Relaxed structures: P63/mmc GaS(0001) on C2/m AlNbO4(110)

7 cells of GaS(0001) on 2 of AlNbO4(110), with [1-100] along [1-10]; the film is strained by +3.6% and −2.5% in the plane and −0.2% along its normal. The learned potential PET-MAD placed the film on the substrate, for up to three pairs of terminations. DFT then relaxed up to 6 Å on each side of the interface, with the rest of the substrate held and the rest of the film rigid, and the same atoms of each slab alone.

The interface (24 Al, 42 Ga, 24 Nb, 96 O and 42 S atoms), relaxed in r2SCAN+rVV10:
228
Lattice="6.338 0 0 -2.5544 12.3732 0 0 0 56" pbc="T T F"
O 3.994 6.161 6.69
O -0.452 12.348 6.69
O 3.838 2.087 7.044
O -0.608 8.274 7.044
O -0.446 4.483 7.162
O 1.446 10.669 7.162
Al 3.798 0.165 7.334
Al -0.648 6.352 7.334
O 5.607 0.463 7.448
O 1.16 6.65 7.448
Nb 5.616 2.739 7.612
Nb 1.17 8.925 7.612
O 1.046 2.178 8.06
Nb 2.882 6.098 8.143
O 2.938 8.364 8.06
Nb -1.564 12.285 8.143
O 2.7 4.307 8.398
O -1.747 10.494 8.398
Al 2.753 2.523 8.633
Al -1.693 8.71 8.633
O 2.998 0.585 8.931
O 4.89 6.772 8.931
O 4.809 2.817 9.26
O 0.363 9.004 9.26
O 0.851 0.338 10.192
O 2.743 6.524 10.192
O 2.631 2.526 10.538
O 4.523 8.712 10.538
Al 2.703 0.57 10.788
Al 4.595 6.756 10.788
O 4.781 4.952 11.043
O 0.335 11.138 11.043
Nb 4.639 3.178 11.179
Nb 0.193 9.364 11.179
O 4.465 0.881 11.321
O 0.019 7.067 11.321
O -0.02 2.6 11.7
O 1.872 8.786 11.7
Nb 6.158 0.302 11.87
Nb 1.712 6.489 11.87
O 1.577 4.705 11.997
O 3.469 10.892 11.997
Al 1.725 2.892 12.216
Al 3.617 9.078 12.216
O 1.836 0.944 12.436
O 3.728 7.13 12.436
O 3.573 3.113 12.771
O -0.873 9.3 12.771
O 6.104 0.693 13.79
O 1.658 6.879 13.79
O 1.504 2.862 14.125
O 3.396 9.049 14.125
Al 1.615 0.914 14.345
Al 3.507 7.101 14.345
O 3.654 5.287 14.564
O -0.792 11.474 14.564
Nb 3.519 3.504 14.691
Nb -0.927 9.69 14.691
O 3.36 1.206 14.861
O -1.087 7.393 14.861
O 5.206 2.94 15.271
O 0.759 9.126 15.271
Nb 5.046 0.642 15.44
Nb 0.6 6.829 15.44
O 0.465 5.045 15.568
O 2.357 11.232 15.568
Al 0.613 3.232 15.786
Al 2.504 9.418 15.786
O 0.724 1.284 16.006
O 2.616 7.471 16.006
O 2.461 3.453 16.341
O -1.985 9.64 16.341
O 4.992 1.033 17.36
O 0.546 7.219 17.36
O 0.391 3.202 17.695
O 2.283 9.389 17.695
Al 0.502 1.254 17.915
Al 2.394 7.441 17.915
O 2.542 5.627 18.134
O -1.904 11.814 18.134
Nb 2.407 3.844 18.262
Nb -2.039 10.03 18.262
O 2.247 1.546 18.431
O 4.139 7.733 18.431
O 4.093 3.28 18.841
O -0.353 9.466 18.841
Nb 3.934 0.982 19.01
Nb -0.512 7.169 19.01
O -0.647 5.386 19.138
O 1.245 11.572 19.138
Al -0.5 3.572 19.357
Al 1.392 9.758 19.357
O 5.949 1.624 19.577
O 1.503 7.811 19.577
O 1.349 3.793 19.911
O 3.241 9.98 19.911
O 3.88 1.373 20.93
O -0.566 7.559 20.93
O -0.721 3.542 21.265
O 1.171 9.729 21.265
Al 5.728 1.595 21.485
Al 1.282 7.781 21.485
O 1.43 5.967 21.704
O 3.321 12.154 21.704
Nb 1.295 4.184 21.832
Nb 3.186 10.371 21.832
O 1.131 1.883 21.965
O 3.026 8.07 21.968
O 2.988 3.607 22.392
O -1.457 9.794 22.389
Nb 2.81 1.317 22.531
Nb 4.703 7.508 22.548
O 4.573 5.73 22.673
O 0.13 11.912 22.661
Al 4.752 3.922 22.914
Al 0.306 10.103 22.904
O 4.822 1.961 23.162
O 0.38 8.141 23.172
O 0.261 4.149 23.506
O 2.154 10.321 23.503
O 2.632 1.663 24.453
O 4.517 7.863 24.471
O 4.47 3.908 24.774
O 0.03 10.098 24.754
Al 4.694 1.955 25.054
Al 0.253 8.14 25.076
O 4.775 0.168 25.256
O 0.299 6.352 25.298
Nb 0.144 4.556 25.53
Nb 2.038 10.754 25.51
O 0.077 2.307 25.609
O 1.964 8.484 25.682
Nb 1.831 1.762 26.119
Nb 3.736 7.929 26.16
O 3.754 10.204 26.205
O 1.856 4.006 26.254
Al -0.787 10.52 26.329
Al 3.673 4.294 26.393
O 1.545 0.009 26.503
O 3.477 6.157 26.476
O 3.65 2.376 26.638
O -0.79 8.598 26.646
O 5.386 4.493 27.006
O 0.909 10.771 26.963
S 0.385 2.359 29.235
S 3.443 0.583 29.293
S 3.573 4.157 29.32
S 0.543 5.924 29.263
S 3.754 7.723 29.277
S 3.977 11.216 29.314
S 0.71 9.403 29.381
Ga 4.602 2.321 30.305
Ga 1.478 4.117 30.35
Ga 4.791 5.899 30.302
Ga 1.361 0.579 30.362
Ga 1.675 7.608 30.401
Ga -1.386 9.424 30.384
Ga 1.87 11.163 30.362
Ga 1.341 0.577 32.794
Ga 4.605 2.345 32.769
Ga 1.507 4.107 32.789
Ga 4.771 5.887 32.768
Ga 1.7 7.638 32.814
Ga -1.396 9.41 32.806
Ga 1.871 11.183 32.79
S 3.433 0.607 33.852
S 0.352 2.374 33.852
S 3.609 4.142 33.852
S 0.527 5.909 33.852
S 3.784 7.677 33.852
S 0.703 9.445 33.852
S 3.96 11.212 33.852
S 1.356 0.567 37.009
S 4.613 2.335 37.009
S 1.532 4.102 37.009
S 4.789 5.87 37.009
S 1.708 7.638 37.009
S -1.374 9.405 37.009
S 1.883 11.173 37.009
Ga 3.45 0.597 38.073
Ga 0.369 2.365 38.073
Ga 3.626 4.133 38.073
Ga 0.544 5.9 38.073
Ga 3.801 7.668 38.073
Ga 0.72 9.435 38.073
Ga 3.977 11.203 38.073
Ga 3.445 0.591 40.512
Ga 0.363 2.359 40.512
Ga 3.62 4.126 40.512
Ga 0.539 5.894 40.512
Ga 3.796 7.662 40.512
Ga 0.715 9.429 40.512
Ga 3.971 11.197 40.512
S 1.349 0.56 41.576
S 4.606 2.328 41.576
S 1.525 4.096 41.576
S 4.782 5.863 41.576
S 1.7 7.631 41.576
S -1.381 9.398 41.576
S 1.876 11.166 41.576
S 3.443 0.61 44.729
S 0.361 2.377 44.729
S 3.618 4.145 44.729
S 0.537 5.912 44.729
S 3.794 7.68 44.729
S 0.713 9.448 44.729
S 3.969 11.215 44.729
Ga 1.348 0.578 45.791
Ga 4.605 2.346 45.791
Ga 1.523 4.114 45.791
Ga 4.78 5.881 45.791
Ga 1.699 7.649 45.791
Ga -1.382 9.416 45.791
Ga 1.875 11.184 45.791
Ga 1.351 0.582 48.236
Ga 4.608 2.349 48.236
Ga 1.527 4.117 48.236
Ga 4.784 5.885 48.236
Ga 1.703 7.652 48.236
Ga -1.379 9.42 48.236
Ga 1.878 11.187 48.236
S 3.444 0.611 49.306
S 0.363 2.379 49.306
S 3.62 4.147 49.306
S 0.539 5.914 49.306
S 3.796 7.682 49.306
S 0.714 9.449 49.306
S 3.971 11.217 49.306

The strained slab of P63/mmc GaS(0001) alone (42 Ga and 42 S atoms), relaxed in r2SCAN+rVV10:
84
Lattice="6.338 0 0 -2.5544 12.3732 0 0 0 33.6" pbc="T T F"
S 3.43 0.605 6.783
S 0.348 2.373 6.785
S 3.606 4.141 6.784
S 0.524 5.907 6.784
S 3.78 7.676 6.786
S 0.701 9.442 6.785
S 3.956 11.211 6.785
Ga 1.336 0.574 7.854
Ga 4.592 2.341 7.855
Ga 1.512 4.109 7.855
Ga 4.767 5.877 7.855
Ga 1.686 7.642 7.855
Ga -1.394 9.412 7.855
Ga 1.862 11.18 7.855
Ga 1.341 0.573 10.298
Ga 4.598 2.341 10.299
Ga 1.517 4.108 10.298
Ga 4.774 5.876 10.299
Ga 1.693 7.643 10.299
Ga -1.389 9.41 10.299
Ga 1.869 11.178 10.298
S 3.434 0.606 11.363
S 0.353 2.373 11.363
S 3.61 4.141 11.363
S 0.528 5.909 11.363
S 3.785 7.676 11.363
S 0.704 9.444 11.363
S 3.961 11.211 11.363
S 1.357 0.566 14.52
S 4.614 2.334 14.52
S 1.533 4.101 14.52
S 4.79 5.869 14.52
S 1.708 7.637 14.52
S -1.373 9.404 14.52
S 1.884 11.172 14.52
Ga 3.451 0.596 15.584
Ga 0.37 2.364 15.584
Ga 3.627 4.132 15.584
Ga 0.545 5.899 15.584
Ga 3.802 7.667 15.584
Ga 0.721 9.434 15.584
Ga 3.978 11.202 15.584
Ga 3.445 0.59 18.023
Ga 0.364 2.358 18.023
Ga 3.621 4.125 18.023
Ga 0.54 5.893 18.023
Ga 3.797 7.661 18.023
Ga 0.715 9.428 18.023
Ga 3.972 11.196 18.023
S 1.35 0.559 19.087
S 4.607 2.327 19.087
S 1.526 4.095 19.087
S 4.783 5.862 19.087
S 1.701 7.63 19.087
S -1.38 9.397 19.087
S 1.877 11.165 19.087
S 3.443 0.609 22.24
S 0.362 2.376 22.24
S 3.619 4.144 22.24
S 0.538 5.912 22.24
S 3.795 7.679 22.24
S 0.714 9.447 22.24
S 3.97 11.214 22.24
Ga 1.349 0.577 23.302
Ga 4.606 2.345 23.302
Ga 1.524 4.113 23.302
Ga 4.781 5.88 23.302
Ga 1.7 7.648 23.302
Ga -1.381 9.415 23.302
Ga 1.876 11.183 23.302
Ga 1.352 0.581 25.747
Ga 4.609 2.349 25.747
Ga 1.528 4.116 25.747
Ga 4.785 5.884 25.747
Ga 1.704 7.651 25.747
Ga -1.378 9.419 25.747
Ga 1.879 11.187 25.747
S 3.445 0.611 26.817
S 0.364 2.378 26.817
S 3.621 4.146 26.817
S 0.54 5.913 26.817
S 3.796 7.681 26.817
S 0.715 9.448 26.817
S 3.972 11.216 26.817
